Relaxed crystal structures

Al15Ti8IrO40 (Pm), relaxed in HSE06:
{"group": "Pm", "cell": {"a": 9.365, "b": 7.236, "c": 9.652, "beta": 90.06}, "sites": [["Ir", "1a", 0.1482, 0, 0.0592], ["Al", "1a", 0.8592, 0, 0.5555], ["Al", "1a", 0.1404, 0, 0.4436], ["Al", "1a", 0.8557, 0, 0.9456], ["Ti", "1a", 0.8113, 0, 0.2529], ["Ti", "1a", 0.1833, 0, 0.7478], ["O", "1a", 0.2453, 0, 0.2568], ["O", "1a", 0.762, 0, 0.7488], ["O", "1a", 0.0447, 0, 0.6171], ["O", "1a", 0.9461, 0, 0.1213], ["O", "1a", 0.0417, 0, 0.8796], ["O", "1a", 0.9543, 0, 0.3835], ["O", "1a", 0.3125, 0, 0.5677], ["O", "1a", 0.6851, 0, 0.0676], ["O", "1a", 0.3248, 0, 0.9337], ["O", "1a", 0.6874, 0, 0.4343], ["Al", "1b", 0.1294, 0.5, 0.0437], ["Al", "1b", 0.8605, 0.5, 0.5533], ["Al", "1b", 0.1418, 0.5, 0.4416], ["Al", "1b", 0.8552, 0.5, 0.9405], ["Ti", "1b", 0.8144, 0.5, 0.2491], ["Ti", "1b", 0.1855, 0.5, 0.7457], ["O", "1b", 0.243, 0.5, 0.2636], ["O", "1b", 0.7615, 0.5, 0.7508], ["O", "1b", 0.0452, 0.5, 0.6131], ["O", "1b", 0.9515, 0.5, 0.1132], ["O", "1b", 0.0405, 0.5, 0.8756], ["O", "1b", 0.9552, 0.5, 0.3795], ["O", "1b", 0.3124, 0.5, 0.5689], ["O", "1b", 0.6875, 0.5, 0.0652], ["O", "1b", 0.3162, 0.5, 0.9186], ["O", "1b", 0.689, 0.5, 0.4336], ["Al", "2c", 0.6406, 0.2503, 0.0555], ["Al", "2c", 0.3588, 0.2493, 0.5555], ["Al", "2c", 0.6409, 0.251, 0.4446], ["Al", "2c", 0.3625, 0.2554, 0.9414], ["Ti", "2c", 0.3189, 0.2541, 0.2503], ["Ti", "2c", 0.6842, 0.2498, 0.7488], ["O", "2c", 0.7348, 0.2519, 0.2506], ["O", "2c", 0.2608, 0.2476, 0.749], ["O", "2c", 0.5445, 0.2501, 0.6169], ["O", "2c", 0.4557, 0.255, 0.1161], ["O", "2c", 0.5465, 0.2507, 0.8819], ["O", "2c", 0.4562, 0.2516, 0.383], ["O", "2c", 0.8119, 0.2504, 0.567], ["O", "2c", 0.1923, 0.2713, 0.0631], ["O", "2c", 0.811, 0.2488, 0.9326], ["O", "2c", 0.1885, 0.2486, 0.4344]]}

PdAl16Ti7O40 (Pmm2), relaxed in HSE06:
{"group": "Pmm2", "cell": {"a": 9.641, "b": 7.208, "c": 9.34}, "sites": [["Pd", "1a", 0, 0, 0.8052], ["Ti", "1c", 0.5, 0, 0.1869], ["Ti", "1b", 0, 0.5, 0.8268], ["Ti", "1d", 0.5, 0.5, 0.1841], ["Ti", "2g", 0, 0.2508, 0.3152], ["Ti", "2h", 0.5, 0.2495, 0.6825], ["Al", "2e", 0.1922, 0, 0.1379], ["Al", "2e", 0.3093, 0, 0.8618], ["Al", "2f", 0.1965, 0.5, 0.1424], ["Al", "2f", 0.3069, 0.5, 0.8582], ["Al", "4i", 0.193, 0.2535, 0.6402], ["Al", "4i", 0.305, 0.2493, 0.3589], ["O", "1a", 0, 0, 0.2354], ["O", "1c", 0.5, 0, 0.7628], ["O", "1b", 0, 0.5, 0.2372], ["O", "1d", 0.5, 0.5, 0.7613], ["O", "2g", 0, 0.2612, 0.7425], ["O", "2h", 0.5, 0.2506, 0.2632], ["O", "2e", 0.3683, 0, 0.0466], ["O", "2e", 0.1421, 0, 0.9501], ["O", "2e", 0.3169, 0, 0.3122], ["O", "2e", 0.1717, 0, 0.6804], ["O", "2f", 0.3684, 0.5, 0.044], ["O", "2f", 0.1356, 0.5, 0.9587], ["O", "2f", 0.3174, 0.5, 0.3117], ["O", "2f", 0.1861, 0.5, 0.6892], ["O", "4i", 0.3665, 0.2471, 0.544], ["O", "4i", 0.1323, 0.2539, 0.4549], ["O", "4i", 0.3178, 0.2478, 0.8092], ["O", "4i", 0.183, 0.2499, 0.1886]]}

Al16Ti7OsO40 (Pmm2), relaxed in HSE06:
{"group": "Pmm2", "cell": {"a": 9.657, "b": 7.199, "c": 9.351}, "sites": [["Os", "1a", 0, 0, 0.8058], ["Ti", "1c", 0.5, 0, 0.1872], ["Ti", "1b", 0, 0.5, 0.8211], ["Ti", "1d", 0.5, 0.5, 0.1835], ["Ti", "2g", 0, 0.2508, 0.3158], ["Ti", "2h", 0.5, 0.2491, 0.6828], ["Al", "2e", 0.1939, 0, 0.1398], ["Al", "2e", 0.3087, 0, 0.8639], ["Al", "2f", 0.1955, 0.5, 0.1408], ["Al", "2f", 0.3063, 0.5, 0.8584], ["Al", "4i", 0.1948, 0.2535, 0.6393], ["Al", "4i", 0.3052, 0.25, 0.3589], ["O", "1a", 0, 0, 0.2378], ["O", "1c", 0.5, 0, 0.7633], ["O", "1b", 0, 0.5, 0.2367], ["O", "1d", 0.5, 0.5, 0.7616], ["O", "2g", 0, 0.2614, 0.7351], ["O", "2h", 0.5, 0.2507, 0.2632], ["O", "2e", 0.3689, 0, 0.0474], ["O", "2e", 0.1393, 0, 0.955], ["O", "2e", 0.3168, 0, 0.3126], ["O", "2e", 0.174, 0, 0.6817], ["O", "2f", 0.3678, 0.5, 0.0438], ["O", "2f", 0.1345, 0.5, 0.9565], ["O", "2f", 0.3178, 0.5, 0.3112], ["O", "2f", 0.1885, 0.5, 0.6887], ["O", "4i", 0.3672, 0.2477, 0.544], ["O", "4i", 0.1328, 0.2537, 0.4547], ["O", "4i", 0.3174, 0.2471, 0.8101], ["O", "4i", 0.1831, 0.2501, 0.1887]]}

AuAl15Ti8O40 (Pm), relaxed in HSE06:
{"group": "Pm", "cell": {"a": 9.415, "b": 7.157, "c": 9.867, "beta": 88.81}, "sites": [["Au", "1a", 0.1452, 0, 0.0536], ["Al", "1a", 0.8658, 0, 0.5353], ["Al", "1a", 0.1511, 0, 0.4365], ["Al", "1a", 0.8481, 0, 0.9344], ["Ti", "1a", 0.8141, 0, 0.2469], ["Ti", "1a", 0.1648, 0, 0.7362], ["O", "1a", 0.2709, 0, 0.2808], ["O", "1a", 0.745, 0, 0.7589], ["O", "1a", 0.045, 0, 0.5938], ["O", "1a", 0.9418, 0, 0.1033], ["O", "1a", 0.0159, 0, 0.842], ["O", "1a", 0.9611, 0, 0.3652], ["O", "1a", 0.3142, 0, 0.5657], ["O", "1a", 0.6835, 0, 0.0673], ["O", "1a", 0.3222, 0, 0.9408], ["O", "1a", 0.6916, 0, 0.4289], ["Al", "1b", 0.1285, 0.5, 0.0374], ["Al", "1b", 0.8602, 0.5, 0.5544], ["Al", "1b", 0.1417, 0.5, 0.4416], ["Al", "1b", 0.8546, 0.5, 0.9446], ["Ti", "1b", 0.82, 0.5, 0.2513], ["Ti", "1b", 0.1801, 0.5, 0.7426], ["O", "1b", 0.2499, 0.5, 0.2665], ["O", "1b", 0.7593, 0.5, 0.741], ["O", "1b", 0.0438, 0.5, 0.6125], ["O", "1b", 0.9523, 0.5, 0.1123], ["O", "1b", 0.0373, 0.5, 0.8764], ["O", "1b", 0.9573, 0.5, 0.3802], ["O", "1b", 0.3142, 0.5, 0.575], ["O", "1b", 0.6877, 0.5, 0.0693], ["O", "1b", 0.3078, 0.5, 0.9217], ["O", "1b", 0.6941, 0.5, 0.4372], ["Al", "2c", 0.6383, 0.2522, 0.051], ["Al", "2c", 0.3593, 0.2492, 0.5589], ["Al", "2c", 0.6445, 0.2512, 0.4482], ["Al", "2c", 0.3612, 0.257, 0.9472], ["Ti", "2c", 0.3302, 0.2548, 0.2606], ["Ti", "2c", 0.6784, 0.25, 0.7475], ["O", "2c", 0.7402, 0.2519, 0.2522], ["O", "2c", 0.2529, 0.2458, 0.748], ["O", "2c", 0.544, 0.2475, 0.6177], ["O", "2c", 0.4557, 0.2569, 0.1164], ["O", "2c", 0.542, 0.2567, 0.8827], ["O", "2c", 0.4632, 0.2601, 0.3878], ["O", "2c", 0.8122, 0.2441, 0.565], ["O", "2c", 0.1913, 0.2681, 0.0675], ["O", "2c", 0.8048, 0.2532, 0.9296], ["O", "2c", 0.1927, 0.2535, 0.4365]]}

Al15Ti8NbO40 (Pm), relaxed in HSE06:
{"group": "Pm", "cell": {"a": 9.428, "b": 7.203, "c": 9.705, "beta": 90.25}, "sites": [["Nb", "1a", 0.1298, 0, 0.0438], ["Al", "1a", 0.8648, 0, 0.5462], ["Al", "1a", 0.138, 0, 0.4428], ["Al", "1a", 0.8417, 0, 0.9399], ["Ti", "1a", 0.8023, 0, 0.2554], ["Ti", "1a", 0.1854, 0, 0.745], ["O", "1a", 0.2422, 0, 0.2492], ["O", "1a", 0.7522, 0, 0.7572], ["O", "1a", 0.0448, 0, 0.6086], ["O", "1a", 0.9468, 0, 0.1099], ["O", "1a", 0.028, 0, 0.8746], ["O", "1a", 0.9565, 0, 0.3767], ["O", "1a", 0.3127, 0, 0.5639], ["O", "1a", 0.6812, 0, 0.0646], ["O", "1a", 0.323, 0, 0.9304], ["O", "1a", 0.6839, 0, 0.4342], ["Al", "1b", 0.1372, 0.5, 0.0545], ["Al", "1b", 0.8586, 0.5, 0.5555], ["Al", "1b", 0.1374, 0.5, 0.4447], ["Al", "1b", 0.8581, 0.5, 0.9452], ["Ti", "1b", 0.8124, 0.5, 0.25], ["Ti", "1b", 0.1817, 0.5, 0.7491], ["O", "1b", 0.2399, 0.5, 0.2451], ["O", "1b", 0.7639, 0.5, 0.7468], ["O", "1b", 0.0437, 0.5, 0.6168], ["O", "1b", 0.9544, 0.5, 0.117], ["O", "1b", 0.0437, 0.5, 0.8833], ["O", "1b", 0.9534, 0.5, 0.3834], ["O", "1b", 0.3093, 0.5, 0.5667], ["O", "1b", 0.6888, 0.5, 0.0637], ["O", "1b", 0.3097, 0.5, 0.9334], ["O", "1b", 0.6898, 0.5, 0.4392], ["Al", "2c", 0.6391, 0.2528, 0.057], ["Al", "2c", 0.359, 0.2504, 0.556], ["Al", "2c", 0.6412, 0.2515, 0.445], ["Al", "2c", 0.3661, 0.2546, 0.9365], ["Ti", "2c", 0.3215, 0.2527, 0.2523], ["Ti", "2c", 0.6832, 0.2514, 0.7478], ["O", "2c", 0.7253, 0.261, 0.2501], ["O", "2c", 0.264, 0.2545, 0.7514], ["O", "2c", 0.5437, 0.2517, 0.6165], ["O", "2c", 0.4523, 0.2525, 0.1142], ["O", "2c", 0.547, 0.2582, 0.8819], ["O", "2c", 0.4558, 0.2541, 0.3832], ["O", "2c", 0.8109, 0.2463, 0.5682], ["O", "2c", 0.1876, 0.2548, 0.0646], ["O", "2c", 0.8095, 0.2514, 0.9323], ["O", "2c", 0.1897, 0.2516, 0.4294]]}

Al15Ti8NbO40 (Pm), no spin, relaxed in HSE06:
{"group": "Pm", "cell": {"a": 9.455, "b": 7.195, "c": 9.651, "beta": 90.04}, "sites": [["Nb", "1a", 0.1334, 0, 0.0307], ["Al", "1a", 0.8652, 0, 0.55], ["Al", "1a", 0.1421, 0, 0.4449], ["Al", "1a", 0.8378, 0, 0.9405], ["Ti", "1a", 0.8096, 0, 0.2513], ["Ti", "1a", 0.1793, 0, 0.7578], ["O", "1a", 0.2471, 0, 0.255], ["O", "1a", 0.7485, 0, 0.755], ["O", "1a", 0.0453, 0, 0.6088], ["O", "1a", 0.938, 0, 0.1103], ["O", "1a", 0.0137, 0, 0.867], ["O", "1a", 0.9548, 0, 0.3749], ["O", "1a", 0.313, 0, 0.5662], ["O", "1a", 0.6768, 0, 0.064], ["O", "1a", 0.3359, 0, 0.9266], ["O", "1a", 0.6867, 0, 0.4312], ["Al", "1b", 0.1393, 0.5, 0.0547], ["Al", "1b", 0.86, 0.5, 0.556], ["Al", "1b", 0.1394, 0.5, 0.4437], ["Al", "1b", 0.8591, 0.5, 0.9451], ["Ti", "1b", 0.8155, 0.5, 0.2505], ["Ti", "1b", 0.1816, 0.5, 0.7491], ["O", "1b", 0.2376, 0.5, 0.2458], ["O", "1b", 0.7657, 0.5, 0.7446], ["O", "1b", 0.0439, 0.5, 0.616], ["O", "1b", 0.955, 0.5, 0.1173], ["O", "1b", 0.043, 0.5, 0.8835], ["O", "1b", 0.9545, 0.5, 0.3826], ["O", "1b", 0.3099, 0.5, 0.5684], ["O", "1b", 0.6883, 0.5, 0.0718], ["O", "1b", 0.3095, 0.5, 0.9325], ["O", "1b", 0.6902, 0.5, 0.4332], ["Al", "2c", 0.6371, 0.2536, 0.0553], ["Al", "2c", 0.3581, 0.2487, 0.5574], ["Al", "2c", 0.6402, 0.2505, 0.445], ["Al", "2c", 0.3663, 0.2542, 0.9358], ["Ti", "2c", 0.3209, 0.2503, 0.2519], ["Ti", "2c", 0.6826, 0.2528, 0.7472], ["O", "2c", 0.735, 0.2505, 0.2501], ["O", "2c", 0.2613, 0.2534, 0.7525], ["O", "2c", 0.5437, 0.2521, 0.6161], ["O", "2c", 0.4528, 0.2546, 0.1143], ["O", "2c", 0.5469, 0.2661, 0.8809], ["O", "2c", 0.4563, 0.2542, 0.3829], ["O", "2c", 0.8104, 0.247, 0.5663], ["O", "2c", 0.1876, 0.2543, 0.063], ["O", "2c", 0.8057, 0.2535, 0.933], ["O", "2c", 0.1897, 0.2519, 0.4307]]}

Al15Ti8SbO40 (Pm), relaxed in HSE06:
{"group": "Pm", "cell": {"a": 9.488, "b": 7.192, "c": 9.792, "beta": 88.85}, "sites": [["Sb", "1a", 0.1242, 0, 0.0686], ["Al", "1a", 0.8624, 0, 0.551], ["Al", "1a", 0.1458, 0, 0.4446], ["Al", "1a", 0.8383, 0, 0.9336], ["Ti", "1a", 0.8063, 0, 0.2591], ["Ti", "1a", 0.1782, 0, 0.7443], ["O", "1a", 0.27, 0, 0.2784], ["O", "1a", 0.7541, 0, 0.7533], ["O", "1a", 0.043, 0, 0.6122], ["O", "1a", 0.91, 0, 0.1063], ["O", "1a", 0.0322, 0, 0.8777], ["O", "1a", 0.9568, 0, 0.3753], ["O", "1a", 0.313, 0, 0.5708], ["O", "1a", 0.6669, 0, 0.0604], ["O", "1a", 0.3105, 0, 0.9244], ["O", "1a", 0.6864, 0, 0.438], ["Al", "1b", 0.1284, 0.5, 0.0393], ["Al", "1b", 0.8609, 0.5, 0.5544], ["Al", "1b", 0.1416, 0.5, 0.4442], ["Al", "1b", 0.854, 0.5, 0.9447], ["Ti", "1b", 0.8164, 0.5, 0.253], ["Ti", "1b", 0.1819, 0.5, 0.7429], ["O", "1b", 0.2532, 0.5, 0.279], ["O", "1b", 0.7582, 0.5, 0.7445], ["O", "1b", 0.0427, 0.5, 0.6136], ["O", "1b", 0.9516, 0.5, 0.1134], ["O", "1b", 0.0382, 0.5, 0.878], ["O", "1b", 0.9561, 0.5, 0.38], ["O", "1b", 0.3118, 0.5, 0.5729], ["O", "1b", 0.6885, 0.5, 0.0702], ["O", "1b", 0.3133, 0.5, 0.9085], ["O", "1b", 0.693, 0.5, 0.4387], ["Al", "2c", 0.636, 0.2506, 0.0518], ["Al", "2c", 0.3579, 0.25, 0.5596], ["Al", "2c", 0.6422, 0.2522, 0.4496], ["Al", "2c", 0.3616, 0.2563, 0.9462], ["Ti", "2c", 0.3296, 0.2565, 0.2607], ["Ti", "2c", 0.6783, 0.2527, 0.7478], ["O", "2c", 0.7358, 0.2523, 0.2569], ["O", "2c", 0.2527, 0.2471, 0.7431], ["O", "2c", 0.5427, 0.2503, 0.6196], ["O", "2c", 0.456, 0.2581, 0.1168], ["O", "2c", 0.5421, 0.256, 0.8819], ["O", "2c", 0.4617, 0.2581, 0.3896], ["O", "2c", 0.811, 0.2472, 0.5673], ["O", "2c", 0.2023, 0.2801, 0.0715], ["O", "2c", 0.8035, 0.2529, 0.9288], ["O", "2c", 0.1897, 0.2493, 0.4393]]}

Al16Ti7MoO40 (Pmm2), relaxed in HSE06:
{"group": "Pmm2", "cell": {"a": 7.171, "b": 9.7, "c": 9.356}, "sites": [["Al", "2g", 0, 0.1946, 0], ["Al", "2g", 0, 0.3053, 0.281], ["Al", "2h", 0.5, 0.192, 0.0018], ["Al", "2h", 0.5, 0.3031, 0.2829], ["Al", "4i", 0.2493, 0.1947, 0.4999], ["Al", "4i", 0.2492, 0.3032, 0.7798], ["Ti", "1a", 0, 0, 0.3233], ["Ti", "1b", 0, 0.5, 0.9568], ["Ti", "1c", 0.5, 0, 0.3255], ["Ti", "2e", 0.2496, 0, 0.8235], ["Ti", "2f", 0.2499, 0.5, 0.4582], ["Mo", "1d", 0.5, 0.5, 0.9558], ["O", "1a", 0, 0, 0.9019], ["O", "1b", 0, 0.5, 0.3783], ["O", "1c", 0.5, 0, 0.9031], ["O", "1d", 0.5, 0.5, 0.3809], ["O", "2e", 0.2493, 0, 0.4031], ["O", "2f", 0.2466, 0.5, 0.8732], ["O", "2g", 0, 0.1332, 0.1849], ["O", "2g", 0, 0.1821, 0.4518], ["O", "2g", 0, 0.3156, 0.8293], ["O", "2g", 0, 0.3675, 0.0955], ["O", "2h", 0.5, 0.1305, 0.1868], ["O", "2h", 0.5, 0.1829, 0.4532], ["O", "2h", 0.5, 0.3149, 0.8273], ["O", "2h", 0.5, 0.3602, 0.0995], ["O", "4i", 0.2495, 0.1323, 0.6845], ["O", "4i", 0.2486, 0.3667, 0.596], ["O", "4i", 0.25, 0.1816, 0.9519], ["O", "4i", 0.2497, 0.3171, 0.3297]]}

Al15Ti8O36(AsO4) (Pm), relaxed in HSE06:
{"group": "Pm", "cell": {"a": 9.399, "b": 7.218, "c": 9.709, "beta": 89.6}, "sites": [["As", "1a", 0.1237, 0, 0.0546], ["Al", "1a", 0.8624, 0, 0.5533], ["Al", "1a", 0.1435, 0, 0.4433], ["Al", "1a", 0.8455, 0, 0.937], ["Ti", "1a", 0.8076, 0, 0.2551], ["Ti", "1a", 0.1893, 0, 0.7435], ["O", "1a", 0.2568, 0, 0.2746], ["O", "1a", 0.7592, 0, 0.7519], ["O", "1a", 0.0448, 0, 0.6154], ["O", "1a", 0.9337, 0, 0.1089], ["O", "1a", 0.0398, 0, 0.8827], ["O", "1a", 0.9553, 0, 0.3776], ["O", "1a", 0.3145, 0, 0.5705], ["O", "1a", 0.6799, 0, 0.0657], ["O", "1a", 0.3168, 0, 0.9148], ["O", "1a", 0.6871, 0, 0.4326], ["Al", "1b", 0.1329, 0.5, 0.0427], ["Al", "1b", 0.8606, 0.5, 0.5533], ["Al", "1b", 0.1424, 0.5, 0.4426], ["Al", "1b", 0.8558, 0.5, 0.9421], ["Ti", "1b", 0.8167, 0.5, 0.2498], ["Ti", "1b", 0.1839, 0.5, 0.744], ["O", "1b", 0.246, 0.5, 0.2698], ["O", "1b", 0.7604, 0.5, 0.7472], ["O", "1b", 0.0436, 0.5, 0.6135], ["O", "1b", 0.9529, 0.5, 0.1134], ["O", "1b", 0.0405, 0.5, 0.8775], ["O", "1b", 0.9558, 0.5, 0.3795], ["O", "1b", 0.3129, 0.5, 0.5693], ["O", "1b", 0.6877, 0.5, 0.0676], ["O", "1b", 0.3141, 0.5, 0.9161], ["O", "1b", 0.6911, 0.5, 0.4345], ["Al", "2c", 0.638, 0.2508, 0.0542], ["Al", "2c", 0.3585, 0.2513, 0.5555], ["Al", "2c", 0.6409, 0.2519, 0.4462], ["Al", "2c", 0.3606, 0.2526, 0.9433], ["Ti", "2c", 0.3209, 0.2523, 0.2542], ["Ti", "2c", 0.6812, 0.2517, 0.7482], ["O", "2c", 0.7365, 0.2509, 0.2512], ["O", "2c", 0.258, 0.2501, 0.7438], ["O", "2c", 0.5439, 0.25, 0.6174], ["O", "2c", 0.4551, 0.2505, 0.1155], ["O", "2c", 0.5444, 0.2532, 0.8816], ["O", "2c", 0.4586, 0.2553, 0.3849], ["O", "2c", 0.8113, 0.2481, 0.566], ["O", "2c", 0.1965, 0.2713, 0.0684], ["O", "2c", 0.8079, 0.2511, 0.9306], ["O", "2c", 0.1884, 0.2496, 0.4382]]}

Al15Ti8IrO40 (P1), relaxed in HSE06:
{"group": "P1", "cell": {"a": 7.167, "b": 10.191, "c": 9.641, "alpha": 90.06, "beta": 90.11, "gamma": 111.92}, "sites": [["Ir", "1a", 0.1866, 0.1115, 0.0601], ["Al", "1a", 0.4258, 0.8468, 0.0534], ["Al", "1a", 0.6753, 0.6049, 0.056], ["Al", "1a", 0.9164, 0.3579, 0.0508], ["Al", "1a", 0.1764, 0.1056, 0.4451], ["Al", "1a", 0.426, 0.8559, 0.4442], ["Al", "1a", 0.6763, 0.6051, 0.4443], ["Al", "1a", 0.927, 0.3559, 0.4428], ["Al", "1a", 0.8246, 0.8941, 0.5577], ["Al", "1a", 0.0736, 0.6445, 0.5564], ["Al", "1a", 0.3237, 0.3942, 0.5546], ["Al", "1a", 0.5755, 0.1445, 0.5539], ["Al", "1a", 0.8246, 0.892, 0.9461], ["Al", "1a", 0.0737, 0.6458, 0.9424], ["Al", "1a", 0.3222, 0.3996, 0.9422], ["Al", "1a", 0.5789, 0.1408, 0.9411], ["Ti", "1a", 0.7662, 0.8588, 0.2552], ["Ti", "1a", 0.0196, 0.612, 0.2516], ["Ti", "1a", 0.2694, 0.3647, 0.2489], ["Ti", "1a", 0.5228, 0.1102, 0.2484], ["Ti", "1a", 0.2329, 0.1394, 0.7496], ["Ti", "1a", 0.4822, 0.8876, 0.7491], ["Ti", "1a", 0.7289, 0.6375, 0.7484], ["Ti", "1a", 0.9806, 0.3893, 0.7479], ["O", "1a", 0.3068, 0.184, 0.2585], ["O", "1a", 0.5456, 0.926, 0.256], ["O", "1a", 0.7949, 0.6753, 0.2523], ["O", "1a", 0.0469, 0.4305, 0.2558], ["O", "1a", 0.7036, 0.8202, 0.747], ["O", "1a", 0.9504, 0.5718, 0.7477], ["O", "1a", 0.2029, 0.3217, 0.7523], ["O", "1a", 0.4532, 0.0712, 0.7537], ["O", "1a", 0.0577, 0.0346, 0.6188], ["O", "1a", 0.3059, 0.784, 0.6168], ["O", "1a", 0.5556, 0.532, 0.6167], ["O", "1a", 0.8063, 0.2837, 0.6152], ["O", "1a", 0.0563, 0.0311, 0.8801], ["O", "1a", 0.3078, 0.7811, 0.881], ["O", "1a", 0.5548, 0.5367, 0.8825], ["O", "1a", 0.8048, 0.2837, 0.8795], ["O", "1a", 0.9342, 0.9594, 0.1225], ["O", "1a", 0.193, 0.7133, 0.1164], ["O", "1a", 0.4428, 0.4681, 0.1166], ["O", "1a", 0.6935, 0.2157, 0.1152], ["O", "1a", 0.9444, 0.9661, 0.3855], ["O", "1a", 0.1933, 0.7168, 0.3831], ["O", "1a", 0.4425, 0.468, 0.3822], ["O", "1a", 0.6966, 0.2144, 0.381], ["O", "1a", 0.3909, 0.234, 0.5687], ["O", "1a", 0.6402, 0.9843, 0.5688], ["O", "1a", 0.8904, 0.7339, 0.5671], ["O", "1a", 0.1406, 0.4841, 0.5683], ["O", "1a", 0.4059, 0.244, 0.9338], ["O", "1a", 0.6471, 0.9816, 0.9283], ["O", "1a", 0.8903, 0.7339, 0.9328], ["O", "1a", 0.1377, 0.4879, 0.9274], ["O", "1a", 0.6095, 0.7635, 0.0682], ["O", "1a", 0.858, 0.5164, 0.0668], ["O", "1a", 0.1038, 0.2796, 0.0631], ["O", "1a", 0.3753, 0.0072, 0.062], ["O", "1a", 0.6097, 0.7652, 0.4361], ["O", "1a", 0.8596, 0.5158, 0.4346], ["O", "1a", 0.1112, 0.2664, 0.4338], ["O", "1a", 0.3609, 0.0167, 0.434]]}
